Relaxed structures from a DFT study of the step GeH3* → GeH* + H2(g) (at two bonded surface atoms (Ge-GeH3 and Ge-H)) on otherwise H-covered Si(110)

They can include metastable forms, forms that only their symmetry keeps from distorting, and reference structures, such as a clean host or a free molecule. Many lattices were held, and may come from another functional. Learned potentials proposed many of the starting structures, and made any amorphous part.

A slab (3 Ge, 26 H and 58 Si atoms), relaxed in r2SCAN+rVV10 with the first 24 atoms held:
87
Lattice="11.5311 0 0 0 10.8716 0 0 0 22" pbc="T T F"
H 0 0.499 4.75
H 3.844 0.499 4.75
H 7.687 0.499 4.75
H 1.922 3.578 4.75
H 5.766 3.578 4.75
H 9.609 3.578 4.75
H 0 5.934 4.75
H 3.844 5.934 4.75
H 7.687 5.934 4.75
H 1.922 9.014 4.75
H 5.766 9.014 4.75
H 9.609 9.014 4.75
Si 0 1.359 5.967
Si 3.844 1.359 5.967
Si 7.687 1.359 5.967
Si 1.922 2.718 5.967
Si 5.766 2.718 5.967
Si 9.609 2.718 5.967
Si 0 6.795 5.967
Si 3.844 6.795 5.967
Si 7.687 6.795 5.967
Si 1.922 8.154 5.967
Si 5.766 8.154 5.967
Si 9.609 8.154 5.967
Si 0 0 7.877
Si 3.845 0.002 7.879
Si 7.684 0.002 7.879
Si 1.924 4.076 7.879
Si 5.765 4.073 7.888
Si 9.607 4.076 7.877
Si 0 5.429 7.874
Si 3.845 5.432 7.876
Si 7.686 5.432 7.875
Si 1.922 9.516 7.876
Si 5.765 9.513 7.879
Si 9.609 9.518 7.875
Si 0 1.366 9.789
Si 3.847 1.359 9.801
Si 7.683 1.361 9.799
Si 1.924 2.718 9.798
Si 5.765 2.724 9.823
Si 9.607 2.718 9.794
Si 3.842 6.793 9.791
Si 7.691 6.796 9.786
Si 11.528 6.789 9.786
Si 1.917 8.146 9.784
Si 5.766 8.147 9.793
Si 9.613 8.152 9.784
Si 0.002 0.01 11.703
Si 1.919 4.079 11.715
Si 5.769 4.105 11.74
Si 9.608 4.076 11.712
Si 3.837 5.443 11.715
Si 7.696 5.448 11.708
Si 11.528 5.437 11.709
Si 1.911 9.509 11.694
Si 5.768 9.493 11.718
Si 9.619 9.517 11.694
Si 3.842 10.841 11.696
Si 7.689 10.857 11.704
Ge 3.821 1.336 13.644
Si 7.718 1.333 13.617
Si 11.527 1.369 13.619
Si 1.895 2.726 13.631
Si 9.609 2.703 13.618
Si 3.822 6.816 13.618
Si 7.712 6.817 13.613
Si 11.529 6.809 13.614
Si 5.767 8.129 13.637
Si 1.91 8.161 13.608
Si 9.621 8.166 13.606
Ge 5.8 2.73 13.699
H 7.727 0.468 14.836
H 11.528 0.494 14.831
H 1.895 3.598 14.844
H 9.598 3.572 14.834
H 3.762 5.939 14.824
H 7.778 5.939 14.818
H 11.526 5.943 14.831
H 1.905 9.037 14.819
H 5.768 9.01 14.844
H 9.624 9.039 14.819
H 3.812 0.444 14.901
Ge 5.803 3.716 15.924
H 5.78 5.239 15.979
H 4.568 3.183 16.658
H 7.054 3.219 16.654

A slab (3 Ge, 26 H and 58 Si atoms), relaxed in rev-vdW-DF2 with the first 24 atoms held:
87
Lattice="11.5311 0 0 0 10.8716 0 0 0 22" pbc="T T F"
H 0 0.499 4.75
H 3.844 0.499 4.75
H 7.687 0.499 4.75
H 1.922 3.578 4.75
H 5.766 3.578 4.75
H 9.609 3.578 4.75
H 0 5.934 4.75
H 3.844 5.934 4.75
H 7.687 5.934 4.75
H 1.922 9.014 4.75
H 5.766 9.014 4.75
H 9.609 9.014 4.75
Si 0 1.359 5.967
Si 3.844 1.359 5.967
Si 7.687 1.359 5.967
Si 1.922 2.718 5.967
Si 5.766 2.718 5.967
Si 9.609 2.718 5.967
Si 0 6.795 5.967
Si 3.844 6.795 5.967
Si 7.687 6.795 5.967
Si 1.922 8.154 5.967
Si 5.766 8.154 5.967
Si 9.609 8.154 5.967
Si 0.001 0.004 7.889
Si 3.846 0.006 7.893
Si 7.684 0.005 7.893
Si 1.924 4.073 7.891
Si 5.765 4.07 7.902
Si 9.607 4.073 7.889
Si -0.001 5.431 7.886
Si 3.845 5.435 7.889
Si 7.686 5.435 7.888
Si 1.923 9.513 7.889
Si 5.765 9.511 7.893
Si 9.609 9.515 7.888
Si 0 1.366 9.812
Si 3.847 1.357 9.827
Si 7.683 1.359 9.824
Si 1.924 2.721 9.823
Si 5.765 2.728 9.85
Si 9.606 2.721 9.819
Si 3.842 6.791 9.815
Si 7.691 6.794 9.81
Si 11.528 6.786 9.81
Si 1.915 8.147 9.808
Si 5.767 8.149 9.818
Si 9.613 8.154 9.809
Si 0.001 0.016 11.738
Si 11.527 5.441 11.746
Si 7.696 5.453 11.746
Si 1.908 9.505 11.729
Si 9.619 9.514 11.73
Si 3.84 10.842 11.731
Si 7.688 10.86 11.741
Si 1.918 4.076 11.753
Si 5.768 4.105 11.781
Si 9.607 4.072 11.75
Si 3.835 5.449 11.753
Si 5.768 9.49 11.755
Ge 3.814 1.328 13.702
Si 7.717 1.327 13.673
Si 11.523 1.364 13.673
Si 1.889 2.732 13.687
Si 9.606 2.708 13.673
Si 3.82 6.816 13.671
Si 7.713 6.816 13.667
Si 11.528 6.805 13.669
Si 5.767 8.136 13.691
Si 1.907 8.168 13.663
Si 9.622 8.173 13.661
Ge 5.797 2.736 13.762
H 7.73 0.441 14.893
H 11.525 0.469 14.886
H 1.889 3.624 14.902
H 9.597 3.596 14.892
H 3.759 5.922 14.88
H 7.78 5.921 14.874
H 11.525 5.919 14.889
H 5.769 9.036 14.901
H 1.902 9.063 14.875
H 9.624 9.066 14.876
H 3.803 0.414 14.961
Ge 5.799 3.73 16.006
H 5.777 5.265 16.062
H 4.553 3.191 16.742
H 7.061 3.224 16.739

A slab (3 Ge, 26 H and 58 Si atoms), relaxed in PBEsol with the first 24 atoms held:
87
Lattice="11.5311 0 0 0 10.8716 0 0 0 22" pbc="T T F"
H 0 0.499 4.75
H 3.844 0.499 4.75
H 7.687 0.499 4.75
H 1.922 3.578 4.75
H 5.766 3.578 4.75
H 9.609 3.578 4.75
H 0 5.934 4.75
H 3.844 5.934 4.75
H 7.687 5.934 4.75
H 1.922 9.014 4.75
H 5.766 9.014 4.75
H 9.609 9.014 4.75
Si 0 1.359 5.967
Si 3.844 1.359 5.967
Si 7.687 1.359 5.967
Si 1.922 2.718 5.967
Si 5.766 2.718 5.967
Si 9.609 2.718 5.967
Si 0 6.795 5.967
Si 3.844 6.795 5.967
Si 7.687 6.795 5.967
Si 1.922 8.154 5.967
Si 5.766 8.154 5.967
Si 9.609 8.154 5.967
Si 0 0.001 7.877
Si 3.845 0.002 7.88
Si 7.684 0.002 7.88
Si 1.924 4.075 7.88
Si 5.765 4.072 7.889
Si 9.607 4.076 7.877
Si -0.001 5.429 7.874
Si 3.845 5.433 7.877
Si 7.686 5.432 7.876
Si 1.923 9.515 7.877
Si 5.765 9.513 7.88
Si 9.608 9.517 7.876
Si 0 1.366 9.79
Si 3.846 1.359 9.802
Si 7.683 1.36 9.8
Si 1.924 2.718 9.799
Si 5.765 2.725 9.825
Si 9.606 2.718 9.796
Si 3.842 6.793 9.792
Si 7.69 6.796 9.787
Si 11.528 6.789 9.787
Si 1.916 8.145 9.786
Si 5.766 8.147 9.793
Si 9.613 8.152 9.786
Si 0.001 0.01 11.706
Si 1.918 4.079 11.717
Si 5.768 4.105 11.744
Si 9.607 4.076 11.715
Si 3.836 5.444 11.718
Si 7.695 5.449 11.711
Si 11.527 5.438 11.711
Si 1.91 9.508 11.696
Si 5.768 9.494 11.718
Si 9.618 9.515 11.698
Si 3.84 10.842 11.698
Si 7.689 10.858 11.707
Ge 3.816 1.335 13.647
Si 7.713 1.335 13.62
Si 11.524 1.368 13.622
Si 1.892 2.725 13.633
Si 9.606 2.704 13.621
Si 3.824 6.816 13.622
Si 7.708 6.816 13.618
Si 11.529 6.808 13.618
Si 5.766 8.131 13.637
Si 1.91 8.16 13.613
Si 9.62 8.164 13.612
Ge 5.794 2.732 13.705
H 7.726 0.46 14.849
H 11.526 0.483 14.844
H 9.596 3.581 14.849
H 3.776 5.931 14.841
H 7.761 5.929 14.835
H 11.527 5.931 14.845
H 1.905 9.046 14.833
H 9.623 9.048 14.835
H 3.806 0.436 14.908
H 1.893 3.606 14.857
H 5.767 9.023 14.854
Ge 5.797 3.729 15.924
H 5.775 5.261 15.956
H 4.556 3.199 16.664
H 7.055 3.234 16.659

A slab (3 Ge, 24 H and 58 Si atoms), relaxed in r2SCAN+rVV10 with the first 24 atoms held:
85
Lattice="11.5311 0 0 0 10.8716 0 0 0 21" pbc="T T F"
H 0 0.499 4.75
H 3.844 0.499 4.75
H 7.687 0.499 4.75
H 1.922 3.578 4.75
H 5.766 3.578 4.75
H 9.609 3.578 4.75
H 0 5.934 4.75
H 3.844 5.934 4.75
H 7.687 5.934 4.75
H 1.922 9.014 4.75
H 5.766 9.014 4.75
H 9.609 9.014 4.75
Si 0 1.359 5.967
Si 3.844 1.359 5.967
Si 7.687 1.359 5.967
Si 1.922 2.718 5.967
Si 5.766 2.718 5.967
Si 9.609 2.718 5.967
Si 0 6.795 5.967
Si 3.844 6.795 5.967
Si 7.687 6.795 5.967
Si 1.922 8.154 5.967
Si 5.766 8.154 5.967
Si 9.609 8.154 5.967
Si 0 -0.001 7.876
Si 3.844 0 7.882
Si 7.686 0 7.876
Si 1.924 4.075 7.878
Si 5.766 4.076 7.881
Si 9.61 4.08 7.876
Si 0.005 5.432 7.875
Si 3.844 5.433 7.878
Si 7.686 5.433 7.876
Si 1.922 9.515 7.878
Si 5.765 9.514 7.878
Si 9.609 9.514 7.876
Si 3.848 1.37 9.798
Si 7.689 1.362 9.79
Si 11.529 1.362 9.789
Si 1.921 2.719 9.798
Si 5.768 2.725 9.807
Si 9.609 2.72 9.792
Si 0.004 6.79 9.79
Si 3.841 6.791 9.796
Si 7.686 6.792 9.792
Si 5.762 8.148 9.791
Si 9.614 8.14 9.781
Si 1.925 8.155 9.795
Si 3.865 0.001 11.705
Si 1.913 4.08 11.716
Si 5.75 4.097 11.722
Si 9.602 4.072 11.715
Si 3.83 5.447 11.728
Si 7.684 5.438 11.714
Si 11.522 5.435 11.71
Si 1.928 9.526 11.711
Si 5.779 9.509 11.707
Si 9.621 9.49 11.694
Si 7.709 10.847 11.683
Si 11.529 10.865 11.697
Si 7.718 1.305 13.595
Si 11.513 1.348 13.606
Si 1.858 2.727 13.631
Si 9.601 2.684 13.609
Si 0 6.806 13.616
Si 3.835 6.833 13.625
Si 7.684 6.806 13.623
Si 9.609 8.143 13.617
Si 1.911 8.163 13.618
Si 5.768 8.155 13.621
Ge 3.803 1.356 13.697
Ge 5.889 2.797 13.729
H 3.683 0.332 14.849
H 7.726 0.445 14.816
H 11.521 0.48 14.822
H 9.585 3.54 14.834
H 1.785 3.608 14.831
H 0.01 5.937 14.832
H 7.682 5.932 14.836
H 3.827 5.978 14.847
H 1.894 9.03 14.834
H 5.775 9.034 14.829
H 9.611 9.026 14.822
H 4.043 4.016 15.672
Ge 5.065 2.848 15.988

A slab (3 Ge, 24 H and 58 Si atoms), relaxed in rev-vdW-DF2 with the first 24 atoms held:
85
Lattice="11.5311 0 0 0 10.8716 0 0 0 21" pbc="T T F"
H 0 0.499 4.75
H 3.844 0.499 4.75
H 7.687 0.499 4.75
H 1.922 3.578 4.75
H 5.766 3.578 4.75
H 9.609 3.578 4.75
H 0 5.934 4.75
H 3.844 5.934 4.75
H 7.687 5.934 4.75
H 1.922 9.014 4.75
H 5.766 9.014 4.75
H 9.609 9.014 4.75
Si 0 1.359 5.967
Si 3.844 1.359 5.967
Si 7.687 1.359 5.967
Si 1.922 2.718 5.967
Si 5.766 2.718 5.967
Si 9.609 2.718 5.967
Si 0 6.795 5.967
Si 3.844 6.795 5.967
Si 7.687 6.795 5.967
Si 1.922 8.154 5.967
Si 5.766 8.154 5.967
Si 9.609 8.154 5.967
Si 0 0.002 7.89
Si 3.845 0.004 7.896
Si 7.685 0.003 7.89
Si 1.925 4.072 7.892
Si 5.765 4.072 7.897
Si 9.61 4.077 7.89
Si 0.006 5.435 7.889
Si 3.844 5.436 7.892
Si 7.686 5.436 7.89
Si 1.922 9.511 7.893
Si 5.764 9.51 7.892
Si 9.608 9.511 7.89
Si 3.848 1.367 9.826
Si 7.688 1.36 9.816
Si 11.529 1.361 9.815
Si 1.921 2.722 9.825
Si 5.768 2.728 9.839
Si 9.608 2.724 9.818
Si 0.005 6.789 9.817
Si 3.84 6.786 9.824
Si 7.684 6.788 9.819
Si 5.761 8.149 9.817
Si 9.613 8.14 9.807
Si 1.926 8.158 9.822
Si 3.867 0.004 11.747
Si 11.52 5.439 11.749
Si 5.78 9.503 11.746
Si 9.621 9.484 11.732
Si 7.708 10.849 11.72
Si 11.527 10.868 11.734
Si 1.911 4.077 11.755
Si 5.746 4.089 11.772
Si 9.599 4.069 11.754
Si 7.679 5.44 11.755
Si 3.828 5.451 11.771
Si 1.928 9.523 11.751
Si 7.714 1.297 13.651
Si 11.508 1.342 13.66
Si 1.852 2.731 13.687
Si 9.597 2.688 13.664
Si 0 6.801 13.673
Si 3.834 6.831 13.686
Si 7.684 6.801 13.68
Si 9.609 8.147 13.673
Si 1.91 8.168 13.676
Si 5.768 8.159 13.68
Ge 3.8 1.348 13.766
Ge 5.893 2.813 13.819
H 3.659 0.294 14.907
H 7.736 0.412 14.871
H 11.516 0.454 14.878
H 1.774 3.634 14.886
H 9.582 3.564 14.891
H 0.009 5.911 14.89
H 7.683 5.907 14.895
H 3.827 5.954 14.909
H 1.89 9.055 14.894
H 5.777 9.061 14.888
H 9.611 9.051 14.879
H 4.019 4.013 15.779
Ge 5.05 2.827 16.096

A slab (3 Ge, 24 H and 58 Si atoms), relaxed in PBEsol with the first 24 atoms held:
85
Lattice="11.5311 0 0 0 10.8716 0 0 0 21" pbc="T T F"
H 0 0.499 4.75
H 3.844 0.499 4.75
H 7.687 0.499 4.75
H 1.922 3.578 4.75
H 5.766 3.578 4.75
H 9.609 3.578 4.75
H 0 5.934 4.75
H 3.844 5.934 4.75
H 7.687 5.934 4.75
H 1.922 9.014 4.75
H 5.766 9.014 4.75
H 9.609 9.014 4.75
Si 0 1.359 5.967
Si 3.844 1.359 5.967
Si 7.687 1.359 5.967
Si 1.922 2.718 5.967
Si 5.766 2.718 5.967
Si 9.609 2.718 5.967
Si 0 6.795 5.967
Si 3.844 6.795 5.967
Si 7.687 6.795 5.967
Si 1.922 8.154 5.967
Si 5.766 8.154 5.967
Si 9.609 8.154 5.967
Si 3.844 0 7.883
Si 1.924 4.074 7.88
Si 5.765 4.077 7.879
Si 9.61 4.081 7.877
Si 0.006 5.433 7.877
Si 3.843 5.434 7.88
Si 7.685 5.434 7.877
Si 1.923 9.512 7.881
Si 5.763 9.512 7.881
Si 9.609 9.512 7.878
Si 0 10.87 7.876
Si 7.686 10.87 7.877
Si 3.848 1.375 9.795
Si 7.689 1.362 9.79
Si 11.529 1.361 9.79
Si 1.919 2.721 9.803
Si 5.77 2.726 9.803
Si 9.609 2.721 9.792
Si 0.008 6.788 9.796
Si 3.838 6.784 9.804
Si 7.68 6.791 9.795
Si 5.755 8.149 9.796
Si 9.612 8.131 9.779
Si 1.928 8.158 9.804
Si 3.869 0.026 11.714
Si 1.913 4.07 11.73
Si 5.75 4.081 11.727
Si 9.598 4.071 11.716
Si 3.831 5.44 11.74
Si 7.679 5.434 11.716
Si 11.523 5.431 11.718
Si 1.936 9.536 11.718
Si 5.773 9.514 11.712
Si 9.62 9.48 11.692
Si 7.71 10.841 11.679
Si 11.524 10.858 11.692
Si 7.71 1.287 13.599
Si 11.484 1.332 13.603
Si 1.826 2.711 13.646
Si 9.583 2.682 13.609
Si 0.003 6.808 13.62
Si 3.836 6.835 13.633
Si 7.682 6.803 13.623
Si 9.607 8.139 13.618
Si 1.913 8.168 13.622
Si 5.768 8.157 13.624
Ge 3.768 1.335 13.747
Ge 5.9 2.795 13.749
H 3.618 0.208 14.804
H 7.733 0.419 14.832
H 11.487 0.454 14.829
H 9.573 3.543 14.847
H 0.018 5.933 14.848
H 7.677 5.921 14.846
H 5.779 9.043 14.844
H 9.607 9.036 14.83
H 1.721 3.603 14.852
H 3.831 5.962 14.862
H 1.896 9.04 14.852
H 3.938 4.073 15.413
Ge 4.832 2.839 15.895
